Relaxed point defects in SeMg2Te3Cd2 (P-4m2)

Each is one defect in a periodic cell, named by the atoms that it adds and removes. Nearby atoms may have rearranged, and its site needn't be the most stable one. Unless it was free, the lattice is the bulk crystal's, which may come from another functional.

One Cd vacancy (Cd15Mg16Se8Te24), relaxed in r2SCAN+rVV10:
63
Lattice="-9.0277 -9.0277 0 0 -18.0553 0 0 9.0277 12.5555" pbc="T T T"
Se -4.556 -18.1 0.007
Se -4.556 -13.497 0.007
Se -4.472 -9.073 0.007
Se 0 -9.057 0.024
Se -4.472 -4.469 0.007
Se 0 -4.484 0.024
Mg -4.601 -15.798 1.236
Mg 0 -15.798 1.177
Mg -4.427 -6.771 1.236
Mg 0 -6.771 1.291
Mg -4.514 -20.312 1.407
Mg -4.514 -11.285 1.407
Mg 0 -11.284 1.357
Mg 0 -2.257 1.357
Te -2.291 -15.798 2.721
Te -6.736 -6.771 2.721
Te -6.792 -15.798 2.934
Te -2.236 -6.771 2.934
Te -6.796 -20.386 3.019
Te -2.232 -11.359 3.019
Te -6.796 -11.211 3.019
Te -2.232 -2.183 3.019
Cd -6.687 -18.066 4.604
Cd -2.159 -13.713 4.589
Cd -6.687 -13.531 4.604
Cd -2.34 -9.038 4.604
Cd -6.869 -8.856 4.589
Cd -6.869 -4.685 4.589
Cd -2.34 -4.504 4.604
Cd -2.159 0.172 4.589
Te 0 -9.051 6.23
Te 0 -4.491 6.23
Te -4.446 -17.963 6.272
Te -4.446 -13.633 6.272
Te -4.582 -8.936 6.272
Te -4.582 -4.606 6.272
Te 0 0.851 6.324
Te 0 3.662 6.324
Cd -4.514 -11.285 7.767
Cd -4.514 -2.257 7.767
Cd 0 -6.771 7.934
Cd -4.377 -15.798 8.147
Cd -4.651 -6.771 8.147
Cd 0 -10.894 8.292
Cd 0 -2.647 8.292
Te -6.776 -15.798 9.643
Te -6.673 -11.253 9.619
Te -2.355 -11.316 9.619
Te -7.004 -6.771 9.563
Te -2.251 -6.771 9.643
Te -6.673 -2.289 9.619
Te -2.355 -2.225 9.619
Te -2.024 2.257 9.563
Mg -6.725 -13.524 11.244
Mg -2.303 -9.045 11.244
Mg -6.796 -8.933 11.198
Mg -6.796 -4.609 11.198
Mg -2.303 -4.496 11.244
Mg -6.725 -0.017 11.244
Mg -2.232 0.095 11.198
Mg -2.232 4.419 11.198
Se 0 -4.46 12.496
Se 0 8.974 12.496
